Relaxed structures from a DFT study of a Si dangling bond (backed by two O and one Si) near the interface of SiO2 on Si0.75Ge0.25(110) strained to Si

They can include metastable forms and reference structures, such as a clean host or a free molecule. Learned potentials proposed many of the starting structures, and made any amorphous part.

A reaction's end (Ge24H7O74Si128, net moment 1 μB), relaxed in r2SCAN:
233
Lattice="10.8886 0 0 0 11.5491 0 -0.1192 0.8476 31.2664" pbc="T T T"
Si 1.501 4.095 0.541
Si 1.494 0.321 0.617
Si 7.933 2.152 0.635
Si 7.967 6.074 0.628
Si 1.462 7.897 0.637
Si 2.857 6.032 0.682
Si 2.726 9.879 0.696
Si 2.896 2.204 0.769
Si 6.686 4.129 0.832
Si 6.711 8.031 0.834
Si 8.073 9.932 0.803
Si 6.628 0.21 0.85
Si 0.006 0.299 2.502
Si 9.496 2.198 2.454
Si 0.017 4.118 2.452
Si 9.496 6.023 2.459
Ge 0.017 7.949 2.559
Si 9.54 9.922 2.616
Si 4.028 6.047 2.711
Si 3.988 9.902 2.686
Si 5.345 0.246 2.779
Si 4.045 2.181 2.783
Ge 5.403 4.121 2.804
Ge 5.396 7.993 2.787
Si 1.24 0.268 4.537
Si 8.162 2.192 4.461
Si 1.286 4.158 4.483
Si 8.202 6.043 4.488
Si 6.785 0.288 4.612
Ge 2.614 2.198 4.64
Si 2.668 6.045 4.6
Si 1.299 7.942 4.6
Ge 2.646 9.9 4.629
Ge 8.185 9.902 4.596
Si 6.858 4.128 4.651
Si 6.825 7.945 4.664
Si 10.853 0.245 6.503
Ge 9.469 2.169 6.474
Si 5.473 4.144 6.547
Ge -0.019 4.15 6.488
Si 4.083 6.042 6.498
Si 9.499 6.088 6.459
Si -0.024 7.98 6.54
Si 5.459 0.258 6.554
Ge 4.078 2.208 6.584
Si 5.436 7.971 6.563
Si 4.084 9.898 6.554
Si 9.514 9.89 6.572
Ge 8.127 6.063 8.418
Ge 1.349 0.269 8.463
Si 6.794 0.267 8.484
Si 2.705 2.222 8.525
Si 8.129 2.19 8.462
Si 1.338 4.108 8.472
Si 6.779 4.103 8.483
Ge 2.721 6.051 8.466
Si 1.342 7.997 8.464
Si 6.752 8.006 8.517
Si 2.742 9.875 8.493
Si 8.148 9.899 8.489
Si 9.495 2.189 10.387
Si -0.007 4.089 10.402
Ge 5.423 4.127 10.448
Si 4.082 6.087 10.422
Ge 9.549 6.065 10.394
Si 0.023 8.022 10.418
Si 9.519 9.903 10.401
Si -0.028 11.822 10.43
Ge 5.411 11.819 10.441
Si 4.017 2.205 10.458
Si 5.435 7.989 10.472
Si 4.042 9.866 10.462
Si 8.143 2.195 12.318
Si 1.324 4.105 12.344
Ge 2.684 6.067 12.345
Si 2.686 2.192 12.388
Si 6.792 4.098 12.399
Ge 8.143 6.058 12.384
Si 1.316 8.024 12.39
Si 6.753 7.997 12.428
Si 2.717 9.904 12.412
Ge 8.17 9.905 12.373
Si 1.353 11.809 12.351
Si 6.784 11.84 12.397
Si 4.067 2.177 14.296
Ge 9.528 2.218 14.255
Si 5.435 4.078 14.314
Si 0.014 4.157 14.29
Ge 4.112 6.073 14.321
Si 9.537 6.069 14.311
Si -0.02 7.987 14.333
Ge 0.029 11.786 14.343
Si 5.432 11.833 14.323
Si 5.438 8.039 14.389
Si 4.045 9.928 14.383
Si 9.495 9.873 14.357
Si 1.47 4.111 16.14
Si 6.754 4.091 16.246
Ge 8.086 6.058 16.208
Si 8.091 9.916 16.242
Si 2.791 2.181 16.255
Ge 8.209 2.192 16.276
Si 2.742 6.046 16.255
Ge 1.326 7.987 16.327
Si 6.756 11.828 16.267
Si 1.369 11.859 16.333
Si 6.703 8.027 16.387
Si 2.73 9.933 16.372
Si 0.208 4.203 18.058
Si 9.546 5.956 18.052
Si 9.418 9.992 18.149
Si 4.121 2.201 18.21
Si 9.681 2.343 18.181
Si 5.466 4.122 18.21
Si 4.055 5.996 18.19
Si 10.694 7.998 18.205
Si 5.444 11.809 18.23
Si -0.021 11.827 18.257
Si 5.308 7.952 18.371
Si 4.005 9.971 18.392
H 3.196 2.204 19.384
O 8.67 2.792 19.41
O 8.676 5.55 19.417
O 1.063 4.342 19.477
O 8.492 10.171 19.499
O 6.428 4.158 19.557
O 3.147 5.963 19.562
O 0.86 11.596 19.633
O 6.403 11.78 19.571
O 6.127 7.67 19.798
O 3.104 10.237 19.765
Si 7.992 4.163 19.95
Si 1.938 5.336 20.42
Si 0.302 7.918 20.467
Si 7.419 10.886 20.458
Si 1.757 10.64 20.585
H 9.177 7.139 20.877
O 1.05 6.567 20.975
O 1.022 9.26 21.013
O 9.676 7.941 21.081
Si 6.138 8.198 21.326
O 6.653 9.73 21.291
O 8.231 4.164 21.521
O 8.095 11.899 21.522
O 2.504 4.511 21.674
O 4.658 8.207 22.002
O 1.962 11.44 21.966
O 7.037 7.229 22.287
O 3.091 2.098 22.589
O 4.955 3.973 22.583
H 10.195 10.506 22.587
Si 3.358 3.687 22.743
Si 7.697 0.821 23.019
O 6.611 2.006 23.005
Si 8.714 4.584 22.987
O 9.194 6.132 23.071
Si 2.092 0.968 23.166
O 9.959 3.679 23.442
Si 8.133 7.29 23.504
O 0.701 1.652 23.643
Si 6.079 3.398 23.616
Si 4.461 8.328 23.608
O 8.432 8.884 23.702
O 9.026 1.243 23.811
O 6.999 11.153 23.785
O 7.365 4.349 23.869
O 3.227 9.288 23.965
Si 10.21 2.265 24.192
O 4.125 6.856 24.213
H 0.329 9.775 24.174
O 2.93 4.053 24.271
O 5.832 8.908 24.262
Si 7.227 9.713 24.44
O 2.682 11.756 24.468
O 5.325 3.237 25.048
O 0.82 9.882 24.994
Si 2.397 10.239 24.985
O 7.811 6.855 25.054
Si 3.888 3.792 25.563
Si 3.613 6.689 25.748
O 10.136 2.529 25.795
O 2.014 6.94 25.842
O 7.583 9.95 25.997
O 10.279 7.127 26.115
O 9.044 4.866 26.322
O 4.019 5.225 26.31
Si 8.802 6.467 26.282
H 6.625 0.718 26.515
O 3.242 2.683 26.522
O 2.879 10.024 26.516
O 4.374 7.837 26.582
Si 0.801 7.05 26.902
Si 9.461 3.437 26.955
Si 6.752 10.903 27.027
O 5.309 10.254 27.241
Si 4.067 9.255 27.3
O 8.133 2.784 27.626
O 8.133 7.032 27.637
O 1.366 1.316 27.795
O 0.884 5.781 27.886
O 1.006 8.319 27.87
Si 2.64 2.289 27.955
O 10.473 3.605 28.21
O 7.474 10.907 28.473
O 9.864 12.04 28.554
O 2.17 3.64 28.721
O 9.677 9.436 28.712
O 3.733 1.492 28.85
Si 0.792 4.485 28.817
O 7.39 4.943 28.929
O 3.831 8.852 28.854
Si 7.458 3.344 28.99
Si 7.427 6.543 28.995
Si 0.356 9.186 29.045
Si 0.537 12.129 28.965
O 5.932 2.836 29.074
O 5.917 7.132 29.085
O 1.11 10.621 29.129
Si 8.936 10.823 29.102
Si 4.8 2.067 29.918
Si 4.761 7.971 29.853
O 8.31 2.898 30.309
O 8.319 6.98 30.29
O 0.661 1.338 30.394
O 0.545 4.879 30.37
O 0.483 8.51 30.509
O 3.791 6.959 30.667
O 8.878 10.911 30.711
O 5.513 0.905 30.787
H 3.556 10.746 30.826
O 4.001 3.059 30.917
O 5.509 8.995 30.857
H 5.593 5.022 30.982

A reaction's end (Ge24H7O74Si128, net moment 1 μB), relaxed in r2SCAN:
233
Lattice="10.8886 0 0 0 11.5491 0 -0.1192 0.8476 31.2664" pbc="T T T"
Si 1.491 0.317 0.62
Si 7.931 2.156 0.64
Si 1.5 4.087 0.562
Si 7.962 6.073 0.643
Si 1.459 7.895 0.644
Si 2.853 6.027 0.689
Si 2.725 9.876 0.699
Si 2.895 2.198 0.784
Si 6.679 4.128 0.842
Si 6.708 8.032 0.841
Si 8.072 9.933 0.808
Si 6.628 0.211 0.852
Si 0.002 0.294 2.503
Si 9.494 2.193 2.456
Si 0.013 4.112 2.463
Si 9.494 6.019 2.468
Ge 0.014 7.945 2.563
Si 9.537 9.917 2.62
Si 4.024 6.044 2.716
Si 3.986 9.899 2.687
Si 5.346 0.24 2.781
Si 4.044 2.174 2.793
Ge 5.396 4.117 2.812
Ge 5.392 7.991 2.791
Si 1.238 0.262 4.538
Si 8.16 2.185 4.464
Si 1.285 4.152 4.492
Si 8.199 6.037 4.496
Si 6.786 0.281 4.612
Ge 2.611 2.191 4.65
Si 2.666 6.04 4.607
Si 1.296 7.935 4.602
Ge 2.643 9.892 4.629
Ge 8.184 9.895 4.603
Si 6.857 4.121 4.656
Si 6.822 7.938 4.669
Si 10.853 0.236 6.506
Ge 9.472 2.163 6.475
Ge -0.019 4.146 6.495
Si 4.084 6.035 6.502
Si 9.496 6.081 6.465
Si -0.025 7.97 6.541
Si 5.459 0.248 6.555
Ge 4.08 2.201 6.591
Si 5.472 4.137 6.553
Si 5.435 7.962 6.567
Si 4.084 9.89 6.556
Si 9.515 9.881 6.582
Ge 8.125 6.057 8.424
Ge 1.35 0.259 8.466
Si 6.797 0.257 8.479
Si 2.706 2.214 8.531
Si 8.131 2.183 8.462
Si 1.34 4.101 8.475
Si 6.779 4.095 8.487
Ge 2.724 6.044 8.472
Si 1.344 7.992 8.462
Si 6.752 8.005 8.52
Si 2.746 9.869 8.493
Si 8.153 9.892 8.5
Si 9.504 2.18 10.382
Si -0.003 4.078 10.402
Si 4.092 6.085 10.428
Ge 9.557 6.059 10.396
Si 0.026 8.015 10.415
Si 9.525 9.895 10.41
Si -0.023 11.812 10.434
Ge 5.416 11.808 10.429
Si 4.022 2.193 10.462
Ge 5.422 4.117 10.452
Si 5.441 7.986 10.478
Si 4.047 9.859 10.452
Si 8.148 2.185 12.306
Si 1.336 4.098 12.338
Ge 2.692 6.062 12.349
Si 2.693 2.18 12.396
Si 6.795 4.087 12.4
Ge 8.147 6.047 12.384
Si 1.32 8.017 12.377
Si 6.753 7.986 12.435
Si 2.725 9.889 12.405
Ge 8.174 9.892 12.392
Si 1.36 11.797 12.353
Si 6.79 11.833 12.379
Ge 9.547 2.219 14.229
Si 4.076 2.164 14.308
Si 0.031 4.15 14.284
Si 5.444 4.067 14.321
Ge 4.128 6.062 14.318
Si 9.556 6.059 14.297
Si -0.019 7.983 14.308
Ge 0.032 11.777 14.347
Si 5.439 11.819 14.298
Si 5.442 8.035 14.4
Si 4.049 9.923 14.384
Si 9.5 9.866 14.393
Si 1.487 4.083 16.136
Ge 8.222 2.194 16.241
Ge 8.101 6.059 16.194
Si 6.779 11.825 16.215
Si 2.81 2.153 16.28
Si 6.764 4.092 16.253
Si 2.754 6.017 16.251
Ge 1.372 7.98 16.272
Si 8.09 9.902 16.29
Si 1.353 11.847 16.342
Si 6.701 8.019 16.409
Si 2.741 9.946 16.374
Si 0.212 4.168 18.041
Si 9.56 5.923 18.031
Si 10.721 7.968 18.122
Si 4.168 2.171 18.228
Si 9.669 2.329 18.154
Si 5.469 4.121 18.22
Si 4.042 5.985 18.192
Si 9.443 9.955 18.19
Si 5.51 11.781 18.166
Si -0.034 11.823 18.274
Si 5.281 7.95 18.361
Si 4.028 9.997 18.369
H 3.258 2.149 19.415
O 8.634 2.776 19.367
O 8.684 5.544 19.4
O 6.587 11.647 19.429
O 1.052 4.307 19.483
O 6.421 4.18 19.584
O 3.125 5.964 19.575
O 0.87 11.623 19.646
O 8.623 9.923 19.701
O 6.046 7.681 19.837
O 3.192 10.361 19.776
Si 7.997 4.158 19.916
Si 0.498 7.936 20.315
Si 1.922 5.303 20.408
Si 7.465 10.813 20.471
H 9.15 8.643 20.649
Si 1.823 10.705 20.572
O 1.151 9.26 20.933
O 1.006 6.547 20.96
O 9.797 8.01 21.084
Si 6.009 8.22 21.349
O 6.637 9.717 21.331
O 8.303 4.128 21.484
H 9.434 7.189 21.505
O 8.105 11.871 21.51
O 2.459 4.517 21.698
O 4.533 8.308 22.015
O 1.951 11.463 21.984
O 6.86 7.235 22.351
O 3.108 2.106 22.601
O 4.932 4.014 22.559
Si 3.343 3.7 22.746
O 6.608 2.054 22.94
Si 8.706 4.633 22.935
O 9.09 6.244 22.93
Si 7.703 0.875 22.979
Si 2.072 1.004 23.172
O 9.969 3.82 23.498
Si 7.973 7.295 23.544
O 0.701 1.756 23.607
Si 6.069 3.437 23.571
Si 4.365 8.4 23.629
O 9.028 1.364 23.731
O 8.323 8.878 23.694
O 7.346 4.418 23.798
O 7.016 11.228 23.79
O 3.106 9.307 24.019
Si 10.213 2.355 24.175
O 4.091 6.906 24.213
O 2.931 4.068 24.277
O 5.738 9.013 24.258
Si 7.16 9.776 24.432
O 2.634 11.811 24.501
O 0.718 10.142 24.911
O 5.341 3.271 25.016
Si 2.322 10.307 25.03
O 7.789 6.812 25.08
H 0.271 9.311 25.086
Si 3.904 3.809 25.559
O 10.125 2.548 25.785
Si 3.598 6.71 25.752
O 1.99 6.932 25.859
O 7.534 9.97 25.988
O 10.274 7.159 26.106
O 9.068 4.88 26.349
O 4.032 5.25 26.297
Si 8.803 6.471 26.312
H 6.599 0.74 26.528
O 3.276 2.696 26.524
O 2.838 10.049 26.546
O 4.343 7.872 26.579
Si 0.786 7.031 26.932
Si 9.459 3.433 26.97
Si 6.724 10.925 27.041
Si 4.037 9.281 27.32
O 5.277 10.282 27.254
O 8.12 2.791 27.622
O 8.138 7.056 27.652
O 1.375 1.322 27.781
Si 2.651 2.293 27.949
O 0.829 5.768 27.906
O 0.988 8.323 27.863
O 10.472 3.574 28.223
O 7.473 10.915 28.468
O 9.867 12.047 28.547
O 2.174 3.651 28.7
O 9.675 9.448 28.703
O 3.735 1.493 28.846
Si 0.781 4.462 28.839
O 7.383 4.953 28.9
O 3.814 8.855 28.865
Si 7.444 3.354 28.991
Si 7.415 6.551 29.006
Si 0.543 12.138 28.957
O 5.918 2.85 29.067
O 5.905 7.14 29.072
Si 0.35 9.195 29.052
O 1.111 10.625 29.11
Si 8.935 10.836 29.104
Si 4.796 2.071 29.923
Si 4.753 7.972 29.862
O 8.3 2.912 30.304
O 8.308 6.978 30.297
O 0.674 1.344 30.383
O 0.542 4.856 30.385
O 0.483 8.513 30.505
O 3.784 6.954 30.666
O 8.876 10.917 30.708
O 5.519 0.91 30.779
H 3.547 10.745 30.821
O 3.989 3.059 30.915
O 5.511 8.994 30.854
H 5.598 5.022 30.979

A reaction's end (Ge24H7O74Si128, net moment 1 μB), relaxed in r2SCAN:
233
Lattice="10.8886 0 0 0 11.5491 0 -0.1192 0.8476 31.2664" pbc="T T T"
Si 1.487 0.321 0.623
Si 7.928 2.158 0.638
Si 1.501 4.093 0.558
Si 7.962 6.075 0.643
Si 1.459 7.897 0.648
Si 2.856 6.033 0.684
Si 2.723 9.88 0.701
Si 2.892 2.201 0.781
Si 6.678 4.132 0.841
Si 6.707 8.034 0.847
Si 8.069 9.934 0.81
Si 6.626 0.214 0.853
Si 0.001 0.3 2.507
Si 9.492 2.199 2.456
Si 0.013 4.118 2.462
Si 9.492 6.023 2.47
Ge 0.012 7.95 2.565
Si 9.536 9.923 2.621
Si 4.024 6.046 2.715
Si 3.984 9.904 2.689
Si 5.344 0.245 2.781
Si 4.041 2.178 2.792
Ge 5.396 4.12 2.812
Ge 5.39 7.994 2.795
Si 1.237 0.268 4.542
Si 8.159 2.191 4.465
Si 1.283 4.158 4.492
Si 8.197 6.043 4.498
Si 6.784 0.288 4.614
Si 2.664 6.046 4.605
Si 1.295 7.941 4.603
Ge 2.642 9.898 4.631
Ge 8.182 9.901 4.604
Ge 2.61 2.197 4.651
Si 6.855 4.127 4.657
Si 6.821 7.944 4.671
Si 10.851 0.244 6.509
Ge 9.469 2.171 6.478
Ge -0.021 4.153 6.496
Si 4.082 6.043 6.502
Si 9.494 6.088 6.468
Si 10.861 7.978 6.541
Si 5.457 0.256 6.556
Ge 4.078 2.208 6.593
Si 5.47 4.144 6.553
Si 5.433 7.97 6.569
Si 4.082 9.898 6.557
Si 9.512 9.889 6.582
Ge 8.122 6.066 8.428
Ge 1.349 0.269 8.468
Si 6.794 0.267 8.482
Si 2.703 2.223 8.533
Si 8.128 2.192 8.465
Si 1.337 4.111 8.476
Si 6.776 4.104 8.487
Ge 2.721 6.053 8.471
Si 1.342 8 8.46
Si 6.749 8.013 8.522
Si 2.744 9.878 8.495
Si 8.149 9.901 8.499
Si 9.502 2.19 10.386
Si -0.007 4.089 10.403
Si 4.088 6.095 10.428
Ge 9.554 6.069 10.4
Si 0.022 8.026 10.411
Si 9.523 9.907 10.408
Si -0.025 11.823 10.436
Ge 5.412 11.82 10.433
Si 4.018 2.204 10.466
Ge 5.419 4.127 10.45
Si 5.438 7.996 10.48
Si 4.044 9.87 10.456
Si 8.148 2.197 12.312
Si 1.328 4.107 12.342
Ge 2.684 6.073 12.346
Si 2.688 2.192 12.399
Si 6.795 4.098 12.396
Ge 8.145 6.059 12.391
Si 1.314 8.03 12.371
Si 6.753 8 12.435
Si 2.72 9.902 12.408
Ge 8.172 9.907 12.389
Si 1.355 11.81 12.358
Si 6.789 11.847 12.382
Ge 9.537 2.228 14.246
Si 4.073 2.18 14.31
Si 5.44 4.08 14.309
Si 0.024 4.159 14.291
Ge 4.13 6.076 14.308
Si 9.552 6.071 14.309
Si -0.028 7.999 14.299
Si 5.436 11.837 14.301
Si 5.439 8.05 14.396
Si 4.05 9.941 14.384
Si 9.495 9.885 14.391
Ge 0.033 11.794 14.357
Si 1.492 4.104 16.134
Si 6.75 4.103 16.243
Si 2.759 6.037 16.24
Ge 8.087 6.067 16.205
Ge 1.388 8.002 16.238
Si 6.746 11.832 16.239
Si 2.819 2.176 16.292
Ge 8.201 2.201 16.259
Si 8.075 9.92 16.279
Si 6.693 8.033 16.406
Si 2.751 9.967 16.376
Si 1.359 11.871 16.352
Si 0.22 4.191 18.039
Si 9.581 5.958 18.019
Si 10.746 8.001 18.075
Si 9.662 2.371 18.159
Si 5.472 4.154 18.214
Si 4.034 6.005 18.189
Si 9.451 9.988 18.153
Si 5.475 11.78 18.202
Si 4.172 2.197 18.252
Si -0.04 11.86 18.276
Si 5.292 7.956 18.367
Si 3.996 9.978 18.402
H 3.247 2.19 19.428
O 8.665 2.871 19.385
O 6.581 11.658 19.442
O 1.051 4.319 19.484
O 6.462 4.287 19.544
O 8.756 5.648 19.47
O 3.109 5.989 19.565
O 8.632 9.951 19.673
O 0.844 11.647 19.657
O 6.103 7.669 19.814
O 3.079 10.239 19.782
Si 8.019 4.243 19.942
Si 0.424 7.925 20.294
Si 1.916 5.323 20.41
H 9.124 8.709 20.471
Si 7.471 10.819 20.472
H 9.155 7.068 20.588
Si 1.737 10.672 20.587
O 0.981 6.561 20.944
O 9.617 7.902 20.873
O 0.943 9.286 20.968
Si 6.079 8.185 21.34
O 6.659 9.702 21.313
O 8.253 4.199 21.513
O 8.116 11.866 21.517
O 2.476 4.543 21.695
O 4.604 8.232 22.012
O 1.937 11.427 21.988
O 6.978 7.214 22.305
O 3.065 2.102 22.564
O 4.936 3.973 22.565
Si 3.339 3.688 22.738
Si 7.702 0.832 23
O 6.621 2.025 22.962
Si 8.711 4.61 22.985
O 9.172 6.173 23.054
Si 2.072 0.977 23.169
O 9.951 3.715 23.464
Si 8.077 7.285 23.522
O 0.696 1.688 23.643
Si 6.072 3.405 23.591
Si 4.422 8.347 23.624
O 8.394 8.879 23.671
O 9.024 1.268 23.789
O 7.348 4.373 23.846
O 6.989 11.174 23.77
O 3.182 9.29 23.992
Si 10.202 2.287 24.195
O 4.102 6.866 24.215
O 2.924 4.044 24.27
O 5.804 8.931 24.253
Si 7.206 9.731 24.422
O 2.685 11.789 24.477
O 0.772 10.106 24.844
O 5.324 3.235 25.026
H 0.328 9.265 24.974
Si 2.372 10.28 24.993
O 7.8 6.859 25.076
Si 3.889 3.784 25.559
O 10.119 2.535 25.797
Si 3.602 6.688 25.754
O 1.997 6.935 25.856
O 7.581 9.955 25.974
O 10.283 7.164 26.113
O 9.07 4.886 26.332
O 4.016 5.223 26.3
Si 8.806 6.481 26.3
H 6.64 0.724 26.51
O 3.252 2.678 26.524
O 2.855 10.022 26.52
O 4.358 7.842 26.581
Si 0.795 7.034 26.933
Si 9.454 3.442 26.965
Si 6.752 10.905 27.015
O 5.299 10.264 27.196
Si 4.06 9.266 27.297
O 8.114 2.802 27.619
O 8.146 7.049 27.652
O 1.361 1.317 27.791
O 0.847 5.768 27.904
O 1.003 8.32 27.872
Si 2.639 2.285 27.955
O 10.464 3.587 28.222
O 7.471 10.888 28.459
O 9.857 12.038 28.552
O 2.167 3.642 28.71
O 9.679 9.436 28.706
Si 0.78 4.465 28.838
O 3.729 1.489 28.851
O 7.377 4.956 28.914
O 3.839 8.873 28.852
Si 7.44 3.357 28.991
Si 7.422 6.554 29.006
Si 0.531 12.133 28.966
O 5.915 2.848 29.067
O 5.915 7.149 29.077
Si 0.354 9.19 29.056
O 1.107 10.624 29.122
Si 8.93 10.819 29.103
Si 4.793 2.07 29.922
Si 4.76 7.984 29.858
O 8.296 2.911 30.303
O 8.314 6.981 30.3
O 0.658 1.341 30.392
O 0.54 4.862 30.384
O 0.483 8.51 30.511
O 3.78 6.97 30.657
O 8.865 10.905 30.707
O 5.518 0.911 30.78
H 3.545 10.748 30.825
O 3.99 3.058 30.917
O 5.51 9.001 30.861
H 5.592 5.028 30.983

A reaction's end (Ge24H7O74Si128, net moment 1 μB), relaxed in r2SCAN:
233
Lattice="10.8886 0 0 0 11.5491 0 -0.1192 0.8476 31.2664" pbc="T T T"
Si 1.505 4.1 0.541
Si 1.49 0.323 0.616
Si 7.932 2.158 0.63
Si 7.966 6.078 0.63
Si 1.46 7.901 0.648
Si 2.86 6.039 0.678
Si 2.724 9.882 0.697
Si 6.63 0.214 0.85
Si 2.896 2.205 0.766
Si 6.683 4.133 0.832
Si 6.711 8.035 0.836
Si 8.073 9.936 0.805
Si 0.005 0.304 2.503
Si 9.496 2.203 2.451
Si 0.018 4.122 2.451
Si 9.496 6.026 2.461
Ge 0.016 7.952 2.568
Si 9.54 9.925 2.617
Si 4.028 6.05 2.709
Si 3.988 9.906 2.686
Si 5.346 0.25 2.778
Si 4.043 2.183 2.781
Ge 5.401 4.123 2.804
Ge 5.395 7.997 2.788
Si 1.24 0.272 4.537
Si 8.161 2.195 4.459
Si 1.285 4.161 4.484
Si 8.201 6.045 4.489
Si 6.785 0.291 4.611
Ge 2.614 2.201 4.64
Si 2.668 6.048 4.599
Si 1.3 7.945 4.605
Ge 2.646 9.903 4.629
Ge 8.185 9.906 4.597
Si 6.857 4.13 4.651
Si 6.825 7.948 4.664
Si 10.853 0.248 6.503
Ge 9.468 2.172 6.473
Si 5.472 4.146 6.548
Ge -0.019 4.153 6.488
Si 4.083 6.045 6.498
Si 9.498 6.09 6.46
Si -0.025 7.982 6.543
Si 5.459 0.261 6.554
Ge 4.078 2.211 6.584
Si 5.436 7.974 6.564
Si 4.084 9.901 6.555
Si 9.513 9.893 6.573
Ge 8.127 6.065 8.419
Ge 1.349 0.271 8.464
Si 6.793 0.27 8.484
Si 2.705 2.225 8.525
Si 8.129 2.193 8.462
Si 1.338 4.111 8.472
Si 6.778 4.105 8.484
Ge 2.721 6.054 8.467
Si 1.342 7.999 8.467
Si 6.752 8.009 8.517
Si 2.742 9.878 8.494
Si 8.148 9.902 8.49
Si 9.495 2.192 10.387
Si -0.007 4.092 10.402
Ge 5.423 4.129 10.449
Si 4.082 6.089 10.422
Ge 9.548 6.067 10.396
Si 0.023 8.024 10.42
Si 9.519 9.905 10.403
Si -0.028 11.825 10.431
Ge 5.411 11.821 10.441
Si 4.017 2.208 10.458
Si 5.435 7.992 10.472
Si 4.042 9.868 10.462
Si 8.143 2.198 12.319
Si 1.324 4.108 12.345
Ge 2.685 6.07 12.346
Si 2.686 2.194 12.389
Si 6.792 4.1 12.401
Ge 8.143 6.06 12.385
Si 1.316 8.026 12.392
Si 6.753 8 12.429
Si 2.717 9.906 12.412
Ge 8.169 9.907 12.375
Si 1.353 11.811 12.352
Si 6.784 11.842 12.397
Si 4.067 2.18 14.297
Ge 9.529 2.22 14.254
Si 5.436 4.08 14.317
Si 0.014 4.16 14.291
Ge 4.112 6.075 14.323
Si 9.537 6.071 14.312
Si -0.02 7.989 14.334
Ge 0.029 11.788 14.344
Si 5.432 11.835 14.323
Si 5.438 8.041 14.39
Si 4.045 9.93 14.382
Si 9.495 9.875 14.36
Si 1.47 4.113 16.141
Si 6.756 4.092 16.248
Ge 8.087 6.059 16.211
Si 8.092 9.918 16.246
Si 2.79 2.183 16.255
Ge 8.212 2.194 16.277
Si 2.741 6.049 16.257
Ge 1.323 7.988 16.33
Si 6.759 11.831 16.265
Si 1.368 11.861 16.334
Si 6.704 8.029 16.388
Si 2.727 9.934 16.37
Si 0.208 4.204 18.06
Si 9.546 5.957 18.056
Si 4.121 2.202 18.21
Si 9.683 2.342 18.183
Si 5.466 4.122 18.212
Si 4.056 5.997 18.191
Si 10.692 8 18.21
Si 9.417 9.995 18.156
Si 5.442 11.81 18.224
Si -0.019 11.827 18.262
Si 5.307 7.954 18.37
Si 4.005 9.973 18.385
H 3.196 2.203 19.384
O 8.668 2.792 19.408
O 8.676 5.55 19.422
O 1.067 4.343 19.478
O 8.492 10.18 19.505
O 6.427 4.159 19.56
O 3.149 5.964 19.564
O 0.864 11.597 19.635
O 6.395 11.774 19.568
O 6.123 7.676 19.8
O 3.112 10.244 19.759
Si 7.992 4.162 19.953
Si 1.94 5.337 20.421
Si 0.309 7.922 20.47
Si 7.414 10.892 20.462
Si 1.766 10.643 20.587
H 9.186 7.14 20.872
O 1.05 6.566 20.978
O 1.042 9.257 21.006
O 9.681 7.944 21.081
Si 6.133 8.202 21.328
O 6.655 9.731 21.297
O 8.23 4.157 21.524
O 8.072 11.92 21.52
O 2.506 4.513 21.677
O 4.653 8.212 22.004
O 1.993 11.449 21.958
O 7.027 7.226 22.29
H 10.207 10.598 22.519
O 3.094 2.104 22.603
O 4.954 3.984 22.596
Si 3.356 3.692 22.75
Si 7.69 0.828 23.024
O 6.592 2.005 23.028
Si 8.716 4.581 22.988
O 9.19 6.133 23.068
Si 2.091 0.968 23.167
O 9.967 3.688 23.448
Si 8.126 7.287 23.502
O 0.702 1.658 23.637
Si 6.075 3.405 23.63
Si 4.457 8.331 23.61
O 8.429 8.877 23.706
O 9.015 1.265 23.813
O 7.003 11.154 23.791
O 7.37 4.348 23.875
O 3.211 9.274 23.975
Si 10.213 2.268 24.19
O 4.124 6.857 24.218
O 2.924 4.065 24.277
O 5.826 8.912 24.262
Si 7.227 9.713 24.439
O 2.69 11.769 24.478
H 0.381 9.191 24.751
O 0.789 10.055 24.834
Si 2.387 10.252 24.972
O 5.321 3.262 25.065
O 7.817 6.851 25.058
Si 3.877 3.803 25.571
O 10.143 2.531 25.795
Si 3.611 6.701 25.752
O 2.009 6.977 25.847
O 7.579 9.941 25.999
O 10.292 7.156 26.113
O 9.08 4.88 26.33
O 3.991 5.236 26.325
Si 8.813 6.476 26.283
H 6.651 0.726 26.509
O 3.233 2.689 26.527
O 2.857 10.008 26.508
O 4.381 7.845 26.584
Si 0.805 7.038 26.923
Si 9.469 3.438 26.955
Si 6.751 10.908 27.019
O 5.292 10.284 27.213
Si 4.065 9.268 27.291
O 8.129 2.799 27.616
O 8.149 7.038 27.641
O 1.366 1.306 27.797
O 0.888 5.751 27.871
O 0.999 8.301 27.898
Si 2.639 2.28 27.957
O 10.471 3.589 28.221
O 7.463 10.898 28.471
O 9.856 12.036 28.549
O 2.169 3.625 28.736
O 9.669 9.433 28.713
O 3.736 1.485 28.848
Si 0.791 4.468 28.825
O 3.84 8.871 28.849
O 7.38 4.952 28.923
Si 7.453 3.353 28.983
Si 7.429 6.551 28.994
Si 0.529 12.126 28.965
O 5.93 2.837 29.068
O 5.923 7.149 29.08
Si 0.343 9.184 29.062
O 1.1 10.616 29.134
Si 8.925 10.821 29.1
Si 4.764 7.986 29.849
Si 4.801 2.065 29.915
O 8.307 2.908 30.302
O 8.321 6.98 30.292
O 0.651 1.336 30.394
O 0.545 4.886 30.37
O 0.465 8.515 30.528
O 3.789 6.973 30.658
O 8.872 10.913 30.708
O 5.518 0.906 30.784
H 3.551 10.748 30.825
O 4.002 3.056 30.914
O 5.51 9.004 30.858
H 5.591 5.029 30.981
